Relaxed structures: amorphous Ca68Zr20La12

A learned potential made each cell by melting and quenching, and DFT then relaxed it at 0 K.

A cell of the glass, with its volume free (68 Ca, 12 La and 20 Zr atoms), relaxed in r2SCAN:
100
Lattice="15.6637 0 0 0 15.6637 0 0 0 15.6637" pbc="T T T"
Ca 4.272 10.412 0.228
Zr 13.491 7.565 0.594
Ca 9.672 6.202 1.397
Zr 0.038 2.541 1.642
Ca 9.69 10.259 1.843
Ca 12.457 12.76 1.751
La 12.618 0.997 1.865
Ca 9.377 2.369 2.322
La 12.914 4.295 2.408
La 15.613 14.522 2.384
Ca 6.376 0.1 2.516
Ca 6.107 7.636 2.515
Ca 14.96 10.298 2.635
Ca 2.53 4.814 2.674
Ca 2.773 1.053 2.783
Ca 6.093 3.881 3.094
Ca 6.587 11.718 3.175
Ca 3.11 12.795 3.151
Ca 15.269 6.632 3.407
Ca 9.616 14.346 3.495
Ca 11.862 8.047 3.797
Ca 2.657 8.78 3.85
Ca 9.143 5.211 5.035
Ca 15.524 2.722 5.102
Ca 11.906 11.55 5.224
Ca 8.276 8.849 5.278
Ca 11.743 2.307 5.447
Ca 13.841 14.851 5.496
Ca 0.571 11.895 5.703
Ca 7.89 1.74 5.938
Ca 5.579 14.59 5.934
Ca 3.84 2.845 6.078
Ca 1.949 15.232 6.062
Ca 5.21 6.56 6.186
Ca 4.617 10.93 6.186
Ca 12.643 5.759 6.591
Ca 1.342 5.873 6.621
Ca 14.542 8.92 6.788
Ca 8.288 12.182 6.764
Ca 10.664 14.887 7.109
Ca 10.87 9.247 7.977
Ca 2.367 9.226 8.42
Ca 8.614 6.333 8.497
Ca 13.595 12.419 8.642
Ca 10.21 3.108 8.829
Ca 6.23 3.459 8.946
Ca 15.469 0.115 8.978
Ca 13.855 3.313 9.096
Ca 6.415 9.194 9.083
Ca 1.878 12.78 9.083
Ca 4.142 0.387 9.172
Ca 5.618 12.711 9.423
Ca 7.98 15.621 9.441
Ca 1.778 3.199 9.529
Ca 3.678 6.177 9.748
Ca 15.449 6.679 10.005
La 12.009 0.011 10.333
Ca 9.81 12.353 10.273
Ca 11.875 6.338 10.431
Ca 12.719 10.02 11.341
La 9.211 8.706 11.482
Ca 6.853 6.098 11.811
Ca 0.624 9.74 11.856
La 15.092 13.632 12.1
La 8.63 2.555 12.191
Ca 2.234 0.465 12.294
Ca 4.237 3.511 12.316
Zr 14.565 1.127 12.432
Zr 12.328 3.46 12.371
Zr 15.394 4.018 12.388
Ca 4.095 8.708 12.38
Ca 3.268 12.493 12.492
Ca 6.815 11.491 12.596
La 6.059 15.457 12.762
Zr 1.476 6.101 12.944
Zr 9.158 14.664 12.974
Zr 12.029 13.468 13.057
Zr 10.102 5.544 13.156
Zr 14.026 6.681 13.265
Zr 11.732 0.687 13.376
La 10.094 11.542 14.138
La 11.044 8.27 14.357
Zr 1.5 3.192 14.722
Ca 13.65 10.823 14.696
Zr 14.021 2.611 14.838
Ca 7.394 8.456 14.762
Zr 10.493 2.919 14.865
Zr 8.144 0.91 15.077
Ca 7.364 4.377 15.126
Zr 12.219 5.217 15.106
Zr 13.855 14.811 15.092
La 0.827 8.311 15.236
Zr 0.814 0.416 15.264
Ca 3.944 6.161 15.25
Ca 0.915 12.454 15.39
Ca 4.599 2.137 15.594
Zr 15.52 5.317 15.643
La 7.536 13.418 15.599
Ca 3.941 14.328 15.641
Zr 10.638 14.806 15.575

A cell of the glass, with its volume free (68 Ca, 12 La and 20 Zr atoms), relaxed in r2SCAN:
100
Lattice="15.6748 0 0 0 15.6748 0 0 0 15.6748" pbc="T T T"
La 13.482 3.712 0.192
La 5.814 10.859 0.238
Ca 0.32 6.512 0.354
Ca 13.844 9.668 0.831
Zr 6.078 14.01 0.903
Zr 12.385 6.369 0.994
Ca 1.401 2.741 1.09
Ca 0.219 12.934 1.312
La 3.416 15.635 1.274
La 8.584 9.688 1.604
Zr 7.659 3.871 1.843
Zr 9.675 6.604 1.809
Ca 11.633 12.684 2.24
Ca 8.885 15.64 2.154
Ca 14.043 0.389 2.252
La 11.042 3.204 2.436
Zr 5.694 2.026 2.455
Ca 1.961 9.877 2.462
Ca 3.328 5.473 2.727
Zr 6.804 6.634 2.679
Zr 4.177 12.664 2.745
Zr 11.598 8.876 2.998
Ca 7.555 12.382 3.313
Ca 14.623 4.137 3.385
La 5.426 9.153 3.35
Zr 5.6 15.131 3.707
Ca 14.896 7.66 3.79
Zr 11.761 6.087 3.864
La 3.125 1.866 4.319
Zr 8.921 5.1 4.39
Zr 9.003 8.23 4.372
Ca 1.561 14.265 4.437
Zr 8.215 2.128 4.515
Zr 5.963 4.285 4.567
Ca 14.332 11.407 4.766
Ca 11.575 15.557 5.174
Ca 10.445 11.365 5.491
La 3.909 7.426 5.707
Ca 15.102 1.47 5.869
Zr 5.878 1.523 6.033
Zr 6.945 6.86 5.987
Ca 2.453 10.806 6.02
La 8.124 14.694 6.05
Zr 10.626 3.233 6.075
Ca 1.419 4.775 6.06
La 11.928 8.096 6.121
Ca 6.846 10.489 6.237
Ca 4.599 13.735 6.519
Ca 13.316 4.857 6.754
Zr 9.736 6.296 7.099
Zr 7.868 3.883 7.151
La 4.73 4.335 7.426
Ca 15.647 8.029 7.376
Zr 9.123 1.21 7.552
Ca 2.644 1.123 7.79
Ca 15.534 13.884 8.016
Ca 10.802 13.826 8.39
Ca 12.669 1.443 8.588
Ca 13.172 10.941 8.568
Ca 9.49 9.476 8.79
La 2.995 6.678 8.958
Ca 4.913 9.792 9.019
Ca 6.214 0.9 9.443
Ca 6.966 6.64 9.402
Ca 7.324 12.85 9.41
Ca 10.265 3.972 9.591
Ca 15.659 4.331 9.565
Ca 12.727 7.112 9.627
Ca 1.21 10.523 9.632
Ca 3.488 13.71 10.177
Ca 3.564 3.478 10.725
Ca 0.553 0.847 10.786
Ca 13.041 14.537 11.317
Ca 9.471 0.321 11.386
Ca 0.859 7.448 11.716
Ca 10.394 11.891 11.7
Ca 9.798 7.03 11.783
Ca 7.155 3.772 11.937
Ca 13.601 9.955 12.099
Ca 12.995 2.796 12.162
Ca 4.556 6.726 12.216
Ca 0.497 12.973 12.259
Ca 7.352 9.855 12.397
Ca 3.758 10.397 12.381
Ca 6.3 13.707 12.937
Ca 3.686 0.777 13.231
Ca 1.054 4.007 13.309
Ca 13.332 6.404 13.339
Ca 15.431 0.328 14.398
Ca 0.889 9.986 14.438
Ca 13.063 12.754 14.53
Ca 10.077 4.267 14.571
Ca 10.812 9.107 14.69
Ca 11.38 0.456 14.923
Ca 7.275 1.246 14.911
Ca 7.353 6.875 14.868
Ca 3.171 12.968 14.867
Ca 9.087 12.879 15.087
Ca 4.756 4.009 15.279
Ca 3.832 7.87 15.602

A cell of the glass, with its volume free (68 Ca, 12 La and 20 Zr atoms), relaxed in r2SCAN:
100
Lattice="15.6601 0 0 0 15.6601 0 0 0 15.6601" pbc="T T T"
Ca 7.836 11.119 0.275
Ca 7.251 14.86 0.338
Zr 4.437 2.203 0.455
Zr 6.695 4.239 0.534
Ca 2.58 8.928 0.927
Zr 3.762 5.332 1.014
Ca 1.668 15.611 1.242
Ca 12.819 3.754 1.255
Ca 4.577 12.669 1.472
Ca 12.31 7.172 1.574
Ca 8.82 7.739 2.299
Ca 11.139 10.946 2.308
Ca 0.354 5.949 2.538
Ca 14.142 13.466 2.466
Ca 14.946 9.612 2.614
Ca 10.811 15.515 2.6
Ca 6.975 1.664 2.831
Ca 9.687 3.881 3.229
Ca 5.653 9.582 3.212
Ca 15.327 2.258 3.316
Ca 3.257 3.199 3.651
Ca 5.899 5.808 3.684
Ca 2.03 11.851 3.685
Ca 7.756 13.23 3.766
Ca 4.268 15.236 3.976
La 13.052 5.009 4.85
Ca 2.435 8.078 4.87
Ca 12.336 8.543 5.046
Ca 0.736 15.09 5.085
Ca 8.9 10.158 5.476
La 12.867 0.939 5.562
Ca 11.723 12.9 5.579
Ca 9.225 6.566 5.778
Ca 9.335 0.052 6.088
Ca 15.005 11.321 6.094
Ca 4.819 11.833 6.065
Ca 6.66 3.096 6.247
La 0.481 4.568 6.212
Ca 5.956 8.452 6.998
Ca 3.058 1.799 7.237
Ca 5.893 15.075 7.29
La 10.218 3.363 7.468
Zr 14.308 14.451 7.625
Zr 13.316 3.81 7.808
Ca 3.745 5.651 7.823
Ca 14.899 7.506 7.756
Zr 15.325 1.592 7.905
Ca 11.865 10.029 8.204
Ca 2.05 13.828 8.152
Zr 11.585 6.416 8.258
Ca 2.199 9.703 8.395
Ca 8.247 12.311 8.422
Zr 12.409 1.052 8.693
La 8.128 5.512 8.986
La 8.883 8.659 9.247
Zr 1.273 3.94 9.309
Ca 11.519 13.658 9.27
Ca 8.632 0.625 9.628
Ca 14.75 11.701 9.79
Ca 5.608 2.866 9.904
Ca 5.031 11.62 10.003
Zr 11.721 4.133 10.203
Zr 14.706 15.266 10.249
Zr 14.357 5.168 10.279
Zr 1.591 1.278 10.509
Zr 1.245 6.582 10.642
Ca 4.668 7.944 10.683
Ca 4.877 15.212 10.768
Zr 14.257 2.23 10.995
Zr 3.435 4.736 11.296
Ca 13.648 8.288 11.3
La 10.425 6.869 11.445
Ca 1.852 13.473 11.744
Ca 11.022 11.109 11.796
Ca 9.312 3.237 11.957
Ca 11.569 0.388 12.155
Ca 1.269 9.843 12.338
Zr 0.706 3.877 12.355
Ca 6.873 5.804 12.438
Ca 7.634 9.612 12.366
Ca 7.918 13.584 12.41
Zr 3.236 2.064 12.914
Zr 0.572 0.741 13.144
Ca 14.085 13.472 13.052
La 12.887 4.249 13.302
Ca 6.598 1.818 13.504
La 2.687 6.779 13.637
Ca 4.559 11.169 13.746
Zr 4.525 4.348 14.133
La 3.922 14.937 14.269
Ca 15.007 6.892 14.587
Ca 10.447 8.754 14.571
Ca 13.661 10.378 14.849
Ca 10.865 13.377 15.057
La 9.409 5.274 15.168
Ca 13.691 0.626 15.44
Ca 9.781 1.802 15.401
Ca 6.06 7.569 15.442
Ca 1.16 12.317 15.419
La 1.279 3.449 15.498

A cell of the glass, with its volume free (68 Ca, 12 La and 20 Zr atoms), relaxed in r2SCAN:
100
Lattice="15.6863 0 0 0 15.6863 0 0 0 15.6863" pbc="T T T"
Ca 5.226 7.9 0.107
Ca 2.805 5.051 0.207
Ca 9.337 8.173 0.198
Ca 7.381 4.699 0.323
Ca 11.271 4.992 0.285
Ca 7.422 11.282 0.857
La 3.322 1.351 1.403
Ca 14.95 6.016 1.423
Ca 1.388 12.794 1.409
Ca 5.327 14.065 1.672
Ca 10.509 1.677 1.753
Ca 12.889 13.365 2.044
Ca 15.346 0.437 2.444
Ca 6.842 1.684 2.646
Ca 14.714 9.835 2.657
Ca 10.703 10.526 2.814
Ca 4.101 10.613 2.855
Ca 7.264 7.987 3.227
Ca 1.218 3.642 3.263
Ca 5.035 4.807 3.281
Ca 11.886 7.129 3.294
Ca 2.289 7.402 3.328
Ca 9.239 14.217 3.255
Ca 9.097 4.744 3.619
Ca 12.985 3.466 3.792
Ca 2.882 14.345 4.506
Zr 3.777 1.894 4.723
Ca 7.303 11.456 4.758
Ca 12.223 0.176 4.916
Ca 14.966 13.133 5.083
Zr 9.166 1.888 5.405
La 6.421 15.202 5.519
Ca 15.088 5.993 5.631
Ca 1.483 10.293 5.678
Zr 6.243 2.668 5.973
Ca 11.435 12.478 6.004
Ca 9.588 8.699 6.124
Ca 13.373 9.214 6.061
Ca 0.447 1.493 6.228
Ca 4.822 8.603 6.164
Ca 3.076 4.878 6.419
La 7.225 5.767 6.599
Ca 11.195 5.102 6.654
Zr 9.333 15.273 7.225
Zr 11.337 1.885 7.603
La 5.433 12.813 7.645
Zr 3.86 1.107 7.672
Zr 8.715 12.205 7.761
Ca 1.823 13.77 7.944
Zr 8.714 3.227 8.105
Ca 13.6 15.049 8.39
Zr 5.371 3.685 8.466
Zr 6.636 0.997 8.706
Ca 14.825 11.319 8.684
Ca 0.99 7.386 8.788
Ca 14.278 3.592 8.937
Ca 7.224 9.542 8.891
Ca 11.231 10.283 9.055
Ca 2.978 10.367 9.069
Ca 12.952 6.998 9.257
Zr 10.637 13.654 9.328
La 9.151 6.397 9.514
Ca 5.052 6.833 9.631
Zr 7.736 14.181 9.718
Zr 10.934 3.719 10.028
La 2.326 4.026 9.977
Zr 9.807 0.906 10.058
Zr 4.389 14.845 10.117
Ca 1.089 0.509 10.492
Zr 4.454 1.899 10.754
La 5.428 11.9 10.961
La 7.402 3.458 11.126
Zr 8.84 11.776 11.069
Ca 12.96 1.298 11.612
Ca 12.957 12.947 11.675
Ca 14.771 9.216 11.784
Ca 1.425 12.422 11.821
Zr 6.796 0.16 11.939
Zr 9.69 14.527 12.215
La 12.201 5.166 12.307
Ca 3.043 8.552 12.269
Ca 10.874 8.947 12.256
Ca 4.729 5.196 12.813
Ca 0.241 5.807 12.888
La 7.035 9.597 12.865
Ca 8.612 6.101 13.021
Zr 7.288 13.037 13.267
Ca 2.009 2.43 13.48
Ca 9.803 2.389 13.504
Ca 3.958 14.805 13.612
Ca 0.081 15.048 14.33
Ca 10.399 11.906 14.488
La 5.637 2.017 14.572
Ca 4.131 11.389 14.63
Ca 14.361 11.604 14.783
Ca 12.065 15.271 14.829
Ca 13.021 8.185 15.08
La 7.961 15.335 15.146
Ca 14.263 2.855 15.277
Ca 1.333 8.882 15.51

A cell of the glass, with its volume free (68 Ca, 12 La and 20 Zr atoms), relaxed in r2SCAN:
100
Lattice="15.6893 0 0 0 15.6893 0 0 0 15.6893" pbc="T T T"
Ca 5.337 0.239 0.104
Ca 12.237 2.791 0.083
Ca 12.966 10.668 0.105
Ca 5.101 11.509 0.184
Ca 3.521 8.034 0.516
Ca 15.472 0.166 0.59
Ca 1.173 11.151 0.671
Ca 8.994 4.864 1.088
Ca 13.003 6.01 1.634
Ca 9.483 0.835 1.891
Ca 2.67 2.187 2.067
Ca 10.585 12.689 2.066
Ca 6.842 8.164 2.234
Ca 2.787 14.064 2.289
La 1.294 5.728 2.502
Ca 10.676 8.575 2.469
Ca 14.291 12.98 2.77
Zr 14.548 3.336 2.89
Ca 6.898 13.783 2.916
Ca 14.801 9.017 3.108
La 6.274 2.038 3.173
Ca 4.8 5.312 3.32
Ca 12.744 0.594 3.733
Zr 11.937 4.011 4.085
Ca 4.464 10.88 4.157
La 9.133 5.923 4.597
Zr 0.992 3.325 4.721
Zr 14.653 5.829 4.695
Ca 8.259 10.573 4.725
La 0.568 0.15 4.919
Zr 11.956 6.837 5.242
Ca 12.042 10.7 5.155
Zr 4.389 14.415 5.217
Ca 2.16 7.679 5.301
Ca 9.941 14.159 5.293
La 9.543 2.095 5.439
Ca 1.158 11.903 5.445
Zr 3.801 1.525 5.64
Zr 6.851 0.51 5.74
Zr 3.218 4.483 6.079
Ca 5.736 7.605 6.062
Zr 14.058 2.97 6.211
Ca 6.505 3.894 6.404
Zr 6.878 13.341 6.58
Ca 13.652 13.626 6.672
Ca 14.79 8.787 6.809
Zr 0.542 5.067 7.341
Ca 9.906 8.409 7.336
Zr 2.059 14.781 7.286
Zr 13.525 5.877 7.427
Zr 4.163 12.492 7.414
Zr 1.451 2.179 7.456
La 10.658 4.539 7.473
La 11.777 0.943 7.904
Zr 8.48 15.323 8.114
Zr 5.017 15.387 8.056
Zr 15.012 0.515 8.354
Ca 2.679 9.643 8.498
Ca 6.493 10.157 8.472
Ca 9.743 12.221 8.514
La 4.231 2.661 8.838
Ca 3.599 6.171 8.985
Ca 7.417 6.216 9.185
Ca 12.74 10.476 9.15
La 8.172 2.232 9.362
Ca 0.344 12.37 9.376
La 13.745 3.455 9.457
Zr 6.657 13.268 9.468
Ca 11.856 6.964 10.146
Ca 0.043 7.257 10.135
Ca 12.877 14.29 10.444
La 1.852 15.603 10.412
La 3.916 12.825 10.469
Ca 1.287 3.636 10.678
Ca 9.033 9.041 11.221
Ca 5.051 8.553 11.44
Ca 9.185 14.746 11.392
Ca 5.703 0.108 11.71
Ca 11.329 1.943 11.805
Ca 5.677 4.243 11.872
Ca 9.446 5.045 12.198
Ca 13.832 9.437 12.349
Ca 6.787 11.745 12.47
Ca 14.805 1.148 12.561
Ca 1.951 10.164 12.684
Ca 10.965 11.765 12.702
Ca 13.649 5.168 12.879
Ca 2.576 6.128 13.082
Ca 14.962 12.928 13.25
Ca 2.93 1.957 13.538
Ca 2.707 13.938 13.967
Ca 8.218 2.082 14.108
Ca 6.989 7.277 14.225
Ca 11.07 7.64 14.327
Ca 11.967 14.825 14.76
Ca 8.282 14.013 14.952
Ca 15.459 7.766 15.122
Ca 0.32 3.851 15.28
Ca 8.745 10.386 15.496
Ca 5.101 4.281 15.609

A cell of the glass, with its volume free (68 Ca, 12 La and 20 Zr atoms), relaxed in r2SCAN:
100
Lattice="15.6995 0 0 0 15.6995 0 0 0 15.6995" pbc="T T T"
Zr 15.409 10.59 0.317
La 14.649 7.576 0.457
Ca 7.16 0.476 0.747
Ca 10.356 2.859 0.703
Ca 15.26 3.597 0.748
Ca 11.579 9.305 0.777
La 13.192 0.131 0.915
Ca 3.495 2.721 0.947
Ca 5.241 11.578 1.329
Ca 9.504 12.307 1.329
Ca 9.099 6.464 1.38
Ca 5.351 6.84 1.759
Ca 2.29 9.001 2.108
La 0.382 15.679 2.414
Ca 7.149 3.535 2.634
Ca 12.636 5.505 2.619
Ca 13.431 12.478 2.561
Ca 1.79 12.49 2.67
Ca 10.115 15.599 3.126
Ca 1.31 5.699 3.207
Ca 4.063 0.137 3.435
Ca 7.55 9.596 3.552
Ca 14.697 8.984 3.804
La 14.195 2.32 3.988
Ca 6.963 13.572 4.008
Zr 1.641 2.504 4.136
Zr 4.209 4.016 4.122
Ca 11.015 8.258 4.287
Ca 10.458 3.246 4.752
Ca 10.455 11.986 5.109
Ca 7.895 6.033 5.17
Ca 4.162 10.806 5.234
Ca 6.9 1.452 5.378
La 4.442 7.197 5.376
Ca 12.961 14.8 5.519
Ca 0.075 11.955 5.934
Ca 14.575 5.648 5.995
La 0.589 0.106 6.191
Zr 3.532 1.967 6.25
Zr 2.503 4.945 6.471
Ca 3.766 14.04 6.701
Zr 5.446 4.294 6.857
Ca 9.671 15.346 7.108
Zr 0.664 2.868 7.207
Ca 8.76 9.362 7.228
Ca 12.97 9.65 7.222
Ca 10.992 6.124 7.378
La 1.45 8.318 7.487
Ca 12.853 2.5 7.581
Ca 7.139 12.62 7.585
Ca 8.848 3.051 8.363
Zr 3.989 6.274 8.695
Zr 3.344 3.291 8.835
Ca 4.842 9.58 8.812
Ca 5.884 0.7 8.868
Ca 7.521 6.618 9.061
Ca 1.883 11.857 9.127
Ca 10.817 12.165 9.107
Zr 1.207 5.221 9.179
Ca 14.36 13.635 9.154
Ca 2.071 0.312 9.534
Ca 13.923 6.247 9.61
La 14.873 9.699 10.306
Ca 11.555 0.394 10.446
Ca 15.061 2.481 10.569
Ca 11.143 8.586 10.713
Ca 5.044 13.062 10.665
Ca 6.078 3.984 10.832
Ca 11.149 4.353 10.908
Ca 8.484 14.347 10.994
Ca 7.569 10.298 11.126
La 1.676 7.479 11.187
Zr 12.817 11.65 11.796
Ca 2.642 3.749 12.14
Zr 2.997 10.273 12.103
Ca 5.123 7.491 12.298
Ca 2.094 13.857 12.355
Ca 5.052 0.79 12.743
Ca 14.048 14.68 12.744
Ca 8.63 6.483 12.767
Ca 8.793 2.02 12.855
Ca 15.045 5.542 12.97
Zr 15.533 11.475 13.041
Zr 13.671 9.171 13.36
La 10.239 11.261 13.391
Zr 5.176 11.451 13.631
Ca 12.772 2.381 13.651
Zr 1.083 8.874 13.916
Ca 0.882 1.103 14.229
La 7.217 13.395 14.196
Ca 11.791 6.095 14.422
La 10.756 14.718 14.523
Ca 6.304 4.32 14.709
Zr 2.257 11.655 14.724
Zr 13.05 11.917 14.789
Zr 3.898 9.244 14.886
Ca 2.579 6.01 15.124
Ca 7.465 9.326 15.088
Zr 15.513 13.489 15.606
Ca 3.636 14.6 15.673
